Relaxed structures from a DFT study of one K atom on free-standing monolayer InSe with one Se vacancy in the upper face

They can include metastable forms and reference structures, such as a clean host or a free molecule. Learned potentials proposed many of the starting structures, and made any amorphous part.

A slab (In32KSe31, net moment 1 μB), relaxed in r2SCAN+rVV10:
64
Lattice="16.0297 0 0 -8.0149 13.8821 0 0 0 19" pbc="T T F"
Se 7.978 13.86 5.839
Se 11.976 0.008 5.945
Se 5.99 10.366 5.944
Se -2.002 3.529 5.966
Se 0.006 6.948 6.049
Se -5.96 10.381 5.957
Se -1.997 10.416 6.044
Se 1.99 10.405 6.01
Se 7.977 0.012 6.087
Se 1.974 3.441 6.087
Se 5.978 3.454 6.085
Se 9.996 3.474 6.058
Se -4.003 6.944 6.053
Se 3.995 6.904 6.082
Se 8.005 6.919 6.057
Se -4.05 13.874 6.083
In 14.033 1.162 7.169
In 4.021 11.578 7.206
In 8.023 11.566 7.166
In 1.878 1.085 7.329
In 10.025 1.146 7.299
In -0.022 4.632 7.33
In 7.986 4.611 7.341
In 12.033 4.616 7.296
In -1.995 8.106 7.317
In 2.001 8.109 7.318
In 6.002 8.107 7.297
In 10.012 8.113 7.293
In -4.019 11.548 7.323
In 0.005 11.561 7.317
In 5.953 1.143 7.368
In 3.966 4.59 7.369
In 14.398 1.264 9.963
In 4.088 11.617 9.985
In 8.284 11.835 9.962
In 1.443 0.851 10.105
In 10.045 1.183 10.09
In 7.972 4.601 10.129
In 12.02 4.628 10.081
In 0.007 4.657 10.124
In -1.981 8.117 10.105
In 2.034 8.136 10.103
In 6.043 8.102 10.088
In 10.015 8.098 10.078
In -3.987 11.563 10.118
In 0.043 11.579 10.102
In 5.896 1.136 10.156
In 3.934 4.547 10.157
Se 12.244 0.08 11.208
Se 6.184 10.554 11.204
Se 3.799 0.003 11.328
Se 1.908 3.307 11.337
Se 2.115 10.481 11.347
Se 8.021 0.018 11.361
Se -2.014 3.504 11.382
Se 5.976 3.451 11.434
Se 10.019 3.477 11.384
Se -4.001 6.948 11.354
Se 4.023 6.942 11.367
Se 8.019 6.936 11.382
Se 0.036 6.983 11.392
Se -5.993 10.388 11.38
Se -1.958 10.431 11.392
K 6.715 13.109 13.161

A slab (In32KSe31, net moment 1 μB), relaxed in r2SCAN+rVV10:
64
Lattice="16.0297 0 0 -8.0149 13.8821 0 0 0 19" pbc="T T F"
Se 0.043 0.001 5.793
Se -5.944 10.355 5.864
Se 5.934 10.361 5.87
Se 4.037 0.019 5.964
Se 12.061 0.005 6.036
Se 1.997 3.497 5.991
Se 6.026 3.468 6.046
Se -0.005 6.95 6.019
Se 3.989 6.928 6.02
Se 8.026 6.913 6.018
Se 12.038 6.908 6.049
Se -1.992 10.419 5.997
Se 1.988 10.42 6.013
Se 8.045 0.024 6.086
Se -1.975 3.455 6.052
Se 10.048 3.452 6.064
In 8.017 11.539 7.009
In 1.977 1.138 7.226
In 6.01 8.107 7.233
In -4.025 11.581 7.207
In 10.082 1.144 7.349
In 14.15 1.094 7.284
In 5.995 1.151 7.315
In 0.016 4.638 7.313
In 3.995 4.611 7.289
In 8.037 4.609 7.316
In 12.062 4.597 7.338
In -1.999 8.114 7.289
In 1.993 8.108 7.287
In 10.027 8.115 7.253
In -0.006 11.568 7.302
In 4.023 11.556 7.257
In 7.79 11.828 9.783
In 1.631 1.224 10.044
In 6.015 8.064 10.021
In 9.977 8.14 10.045
In -4.094 11.652 9.994
In 14.617 0.895 10.054
In 10.137 1.147 10.142
In 5.935 1.172 10.107
In 4.002 4.626 10.073
In 8.05 4.593 10.104
In 12.089 4.576 10.124
In -0.005 4.676 10.105
In 1.981 8.131 10.076
In -2.034 8.154 10.074
In -0.044 11.594 10.085
In 3.988 11.59 10.051
Se 9.816 10.579 11.166
Se 8.014 0.031 11.344
Se 12.278 0.011 11.291
Se 3.776 0.072 11.266
Se -1.922 3.34 11.306
Se 8.013 6.943 11.338
Se 4.002 6.963 11.328
Se 11.993 6.971 11.327
Se 6.015 10.399 11.271
Se -2.111 10.49 11.327
Se 2.003 3.521 11.374
Se 6.008 3.485 11.375
Se 10.058 3.463 11.411
Se -0.034 7.007 11.369
Se 1.982 10.453 11.353
K 7.825 12.395 13.207

A slab (In32KSe31, net moment 1 μB), relaxed in r2SCAN+rVV10:
64
Lattice="16.0297 0 0 -8.0149 13.8821 0 0 0 19" pbc="T T F"
Se -7.96 13.861 5.735
Se 10.04 10.37 5.85
Se 12.055 0.001 5.948
Se 1.997 3.514 5.873
Se 6.024 3.469 5.948
Se -0.015 6.94 5.938
Se 3.993 6.941 5.933
Se 8.023 6.918 5.939
Se -2.01 10.404 5.915
Se 1.978 10.407 5.912
Se 5.983 10.387 5.854
Se -3.964 13.874 5.851
Se 8.035 0.007 5.965
Se -1.981 3.45 5.954
Se 10.04 3.454 5.965
Se 12.02 6.904 5.978
In 2.01 1.152 7.1
In -4.031 11.576 7.144
In 8.024 11.579 7.083
In 5.995 1.142 7.203
In 10.057 1.139 7.23
In 14.151 1.092 7.182
In 0.013 4.624 7.22
In 3.991 4.615 7.188
In 8.031 4.611 7.225
In 12.057 4.585 7.248
In -2.009 8.104 7.211
In 1.986 8.102 7.2
In 6.012 8.106 7.162
In 10.016 8.11 7.202
In 4.007 11.547 7.156
In -0.017 11.559 7.201
In 14.671 0.879 9.931
In 1.69 1.242 9.918
In 6.002 8.033 9.946
In -4.117 11.628 9.93
In 3.956 11.552 9.939
In 7.819 11.86 9.888
In 5.915 1.16 9.993
In 10.048 1.153 10.019
In 12.085 4.545 10.036
In -0.005 4.648 10.015
In 3.996 4.619 9.973
In 8.04 4.6 10.013
In -2.048 8.132 9.994
In 1.966 8.11 9.99
In 9.969 8.155 9.991
In -0.067 11.576 9.987
Se 12.211 0.018 11.121
Se 3.785 0.069 11.172
Se 14.112 3.29 11.214
Se 3.984 6.945 11.249
Se 11.987 6.936 11.244
Se 5.966 10.369 11.204
Se -2.116 10.468 11.244
Se 9.834 10.557 11.162
Se 7.978 0.013 11.252
Se 10.041 3.448 11.317
Se 2.008 3.513 11.289
Se 6.001 3.473 11.268
Se 8.001 6.934 11.271
Se -0.044 6.978 11.281
Se 1.956 10.436 11.265
K 6.32 12.816 13.265

A slab (In32KSe31, net moment 1 μB), relaxed in r2SCAN+rVV10:
64
Lattice="16.0297 0 0 -8.0149 13.8821 0 0 0 19" pbc="T T F"
K -0.043 2.347 5.693
Se 4.022 0.012 7.848
Se -5.988 10.375 7.803
Se 5.97 10.387 7.814
Se -7.965 13.836 7.828
Se 8.043 0.015 7.926
Se 12.083 0 7.942
Se 1.994 3.488 7.944
Se 6.022 3.465 7.893
Se 10.049 3.451 7.91
Se -0.009 6.925 7.909
Se 3.992 6.935 7.889
Se 8.022 6.921 7.886
Se 12.032 6.909 7.915
Se -2.004 10.411 7.868
Se 1.997 10.415 7.885
Se -1.976 3.434 8.037
In 6.014 8.108 9.135
In 8.014 11.474 9.137
In -4.029 11.571 9.116
In 2.023 1.114 9.232
In 6.004 1.144 9.177
In 10.067 1.141 9.213
In 4.049 4.641 9.185
In 8.035 4.613 9.173
In 11.999 4.628 9.243
In -2.009 8.114 9.175
In 1.995 8.11 9.173
In 10.021 8.109 9.154
In 4.019 11.542 9.181
In -0.008 11.563 9.167
In 14.118 1.051 9.312
In 0.02 4.667 9.289
In 6.014 8.106 11.922
In 9.978 8.163 11.945
In -4.116 11.632 11.903
In -0.048 11.585 11.95
In 10.133 1.134 12.002
In 1.627 1.214 12.044
In 5.928 1.159 11.967
In 4.002 4.626 11.97
In 8.049 4.603 11.961
In 12.088 4.563 12.029
In -2.039 8.146 11.961
In 1.978 8.126 11.963
In 4.003 11.566 11.976
In 7.799 11.821 11.957
In 14.628 0.829 12.077
In -0.003 4.665 12.074
Se 9.866 10.535 13.138
Se 8.008 0.026 13.192
Se 12.221 0.004 13.189
Se 3.81 0.063 13.161
Se 14.095 3.326 13.216
Se 6.017 3.477 13.226
Se 8.009 6.935 13.201
Se 3.999 6.961 13.199
Se 11.995 6.956 13.203
Se 1.959 10.442 13.229
Se -2.102 10.48 13.196
Se 2.025 3.538 13.307
Se 10.041 3.453 13.266
Se -0.038 7.017 13.266
Se 5.97 10.368 13.25

A slab (In32KSe31, net moment 1 μB), relaxed in r2SCAN+rVV10:
64
Lattice="16.0297 0 0 -8.0149 13.8821 0 0 0 19" pbc="T T F"
K 7.992 11.513 5.639
Se 2 3.51 7.864
Se 6.027 3.473 7.926
Se 10.051 3.454 7.95
Se -0.008 6.943 7.935
Se 8.023 6.93 7.945
Se 4.011 6.958 7.942
Se -2.011 10.41 7.914
Se 2.009 10.418 7.937
Se -7.958 13.825 7.897
Se -3.965 13.876 7.85
Se 8.049 0.007 7.951
Se -1.971 3.419 7.986
Se 12.022 6.911 7.974
Se 6.015 10.416 7.998
Se 10.01 10.391 7.965
Se 4.057 13.87 7.984
In 6.015 1.15 9.195
In 10.057 1.147 9.247
In 2.066 1.189 9.178
In 0.024 4.626 9.231
In 3.997 4.617 9.183
In 8.038 4.6 9.217
In -2.001 8.105 9.218
In 1.99 8.104 9.217
In 6.02 8.07 9.238
In -3.99 11.604 9.189
In -0.008 11.565 9.206
In 14.11 1.1 9.308
In 12.06 4.585 9.254
In 10.022 8.066 9.251
In 3.979 11.573 9.274
In 8.032 11.577 9.39
In 10.114 1.131 12.037
In 1.658 1.227 11.991
In 5.929 1.158 11.986
In 12.091 4.547 12.042
In 0 4.646 12.025
In 3.996 4.619 11.97
In 8.049 4.606 12.006
In -2.041 8.134 12.002
In 1.971 8.114 12.006
In 6.009 8.102 12.022
In 9.973 8.162 12.04
In -4.117 11.632 11.975
In -0.055 11.579 11.992
In 14.59 0.849 12.084
In 3.985 11.562 12.068
In 7.784 11.897 12.2
Se 7.995 0.021 13.229
Se 12.194 0.015 13.237
Se 3.809 0.08 13.183
Se -1.915 3.318 13.236
Se 6.009 3.475 13.246
Se 3.984 6.936 13.247
Se 12.001 6.934 13.248
Se -2.101 10.468 13.245
Se 9.883 10.535 13.241
Se 2.015 3.526 13.299
Se 10.043 3.451 13.299
Se 8.007 6.923 13.283
Se -0.043 6.976 13.278
Se 1.935 10.424 13.287
Se 5.934 10.355 13.361

A slab (In32KSe31, net moment 1 μB), relaxed in r2SCAN+rVV10:
64
Lattice="16.0297 0 0 -8.0149 13.8821 0 0 0 19" pbc="T T F"
K 5.944 12.696 5.678
Se -2 3.481 7.898
Se 5.978 3.452 7.95
Se 10.004 3.468 7.932
Se -4.001 6.938 7.933
Se 0.006 6.941 7.931
Se 8.006 6.925 7.93
Se -5.993 10.398 7.879
Se -2.001 10.418 7.927
Se 2.011 10.418 7.926
Se 5.982 10.373 7.934
Se 7.967 13.843 7.876
Se 7.982 0.01 7.963
Se 11.987 -0.001 7.953
Se 1.969 3.43 7.977
Se 3.996 6.906 7.958
Se -4.061 13.875 7.973
In 5.955 1.144 9.247
In 9.971 1.177 9.239
In -0.019 4.631 9.235
In 3.97 4.587 9.248
In 7.988 4.609 9.213
In 12.032 4.616 9.196
In 6.002 8.045 9.232
In -1.995 8.105 9.207
In 1.998 8.1 9.215
In 10.017 8.107 9.189
In -4.019 11.549 9.226
In 8.042 11.53 9.248
In -0.004 11.563 9.215
In 3.993 11.556 9.245
In 1.935 1.115 9.305
In 14.031 1.184 9.259
In 5.901 1.137 12.037
In 10.1 1.162 12.028
In 3.939 4.557 12.037
In 7.98 4.604 12.001
In 12.033 4.624 11.981
In 0.001 4.655 12.031
In -1.979 8.121 11.995
In 2.036 8.14 12.001
In 10.018 8.109 11.974
In 6.052 8.16 12.02
In -4 11.561 12.022
In 0.044 11.582 12.001
In 4.109 11.626 12.021
In 1.428 0.856 12.077
In 14.409 1.221 12.072
In 8.237 11.855 12.067
Se 3.814 0.007 13.219
Se 8.021 0.025 13.24
Se 12.224 0.079 13.213
Se 1.922 3.333 13.232
Se 4.028 6.943 13.242
Se -3.996 6.951 13.233
Se 6.168 10.528 13.218
Se -2.012 3.548 13.322
Se 5.983 3.456 13.298
Se 10.018 3.486 13.263
Se 8.026 6.931 13.255
Se 0.036 6.99 13.276
Se -5.959 10.366 13.313
Se -1.959 10.434 13.273
Se 2.084 10.465 13.266

A slab (In32KSe31, net moment 1 μB), relaxed in r2SCAN+rVV10:
64
Lattice="16.0297 0 0 -8.0149 13.8821 0 0 0 19" pbc="T T F"
Se -3.825 13.77 6.625
Se 3.821 13.769 6.625
Se -0.002 7.079 6.715
Se 6.017 3.485 6.849
Se 10.009 3.485 6.849
Se -0.002 0.092 6.932
Se -4.021 6.974 6.888
Se 4.017 6.974 6.889
Se 8.013 6.98 6.901
Se -1.995 10.394 6.855
Se 1.991 10.394 6.855
Se -6.016 10.462 6.905
Se 6.012 10.462 6.905
Se -0.002 13.873 6.86
Se -1.981 3.468 7.055
Se 1.977 3.468 7.054
In 2.328 0.949 8.074
In 13.698 0.949 8.074
In 6.003 1.154 8.091
In 10.023 1.154 8.091
In 8.013 4.647 8.142
In -0.002 4.94 8.135
In -1.998 8.106 8.141
In 1.994 8.106 8.141
In -3.97 11.578 8.135
In -0.002 11.556 8.132
In 3.966 11.578 8.135
In 4.044 4.659 8.16
In 11.982 4.659 8.16
In 6.012 8.152 8.177
In 10.014 8.152 8.177
In 8.013 11.65 8.21
K -0.002 2.218 9.501
In 5.998 1.171 10.888
In 10.027 1.171 10.888
In 4.022 4.606 10.929
In 12.003 4.607 10.929
In 8.013 4.668 10.933
In -1.993 8.076 10.943
In 1.989 8.077 10.943
In -3.959 11.556 10.947
In -0.002 11.552 10.914
In 3.955 11.556 10.947
In 2.125 0.616 11.015
In 13.9 0.617 11.014
In -0.002 4.854 11.008
In 6.032 8.207 10.966
In 9.994 8.207 10.966
In 8.014 12.163 10.966
Se 1.955 3.273 11.944
Se 14.071 3.273 11.944
Se 8.013 0.008 12.13
Se 6.026 3.464 12.203
Se 10 3.464 12.204
Se 4.012 6.949 12.196
Se 12.014 6.949 12.196
Se 8.013 6.984 12.22
Se -1.98 10.376 12.212
Se 1.977 10.376 12.213
Se -6.081 10.579 12.154
Se 6.078 10.579 12.154
Se -0.002 7.031 12.375
Se -3.793 13.795 12.375
Se 3.789 13.795 12.375

A slab (In32KSe31, net moment 1 μB), relaxed in r2SCAN+rVV10:
64
Lattice="16.0297 0 0 -8.0149 13.8821 0 0 0 19" pbc="T T F"
Se -2.007 4.009 6.471
Se 2.035 3.479 6.926
Se -4.049 7.215 6.877
Se 0.1 7.172 6.862
Se -5.872 10.445 6.862
Se 4.024 0.031 7.002
Se 6.024 3.505 7.009
Se 10.009 3.473 6.97
Se 4.044 6.979 7.028
Se 8.037 6.996 7.019
Se -1.941 10.538 6.995
Se 1.999 10.457 6.952
Se 8.065 0.064 7.06
Se 6.014 10.457 7.141
Se 15.849 0.068 7.229
Se 12.178 0.039 7.403
In -0.034 4.799 7.949
In 12.063 4.845 7.944
In 1.966 1.171 8.229
In -1.956 8.185 8.177
In 8.237 11.524 8.176
In 6.016 1.198 8.289
In 3.993 4.639 8.263
In 8.041 4.66 8.266
In 6.038 8.105 8.337
In 2.047 8.167 8.284
In 10.016 8.206 8.281
In -3.959 11.618 8.294
In 0.051 11.633 8.319
In 10.049 1.214 8.375
In 3.868 11.489 8.382
K 13.938 2.317 8.922
In 6.103 13.301 9.428
In 0.03 4.606 10.791
In 11.977 4.687 10.803
In 1.883 0.863 11.03
In -1.945 8.085 10.964
In 5.989 1.163 11.078
In 3.973 4.575 11.052
In 8.004 4.661 11.055
In 2.023 8.094 11.066
In 6.06 8.153 11.118
In 10.031 8.158 11.071
In -3.929 11.54 11.095
In 0.08 11.579 11.112
In 8.322 11.776 11.063
In 10.023 1.21 11.153
In 3.998 11.527 11.226
Se 14.014 3.385 11.952
Se 1.895 3.316 12.172
Se 0.014 6.84 12.219
Se -3.958 6.926 12.215
Se 6.005 3.484 12.34
Se 10.073 3.585 12.293
Se 4.025 6.923 12.326
Se -1.923 10.362 12.32
Se 6.212 10.546 12.308
Se 7.989 0.017 12.38
In 14.545 0.688 12.402
Se 8.056 6.966 12.361
Se -5.897 10.413 12.449
Se -4.022 13.854 12.37
Se 1.992 10.335 12.456
Se 3.868 13.811 12.529
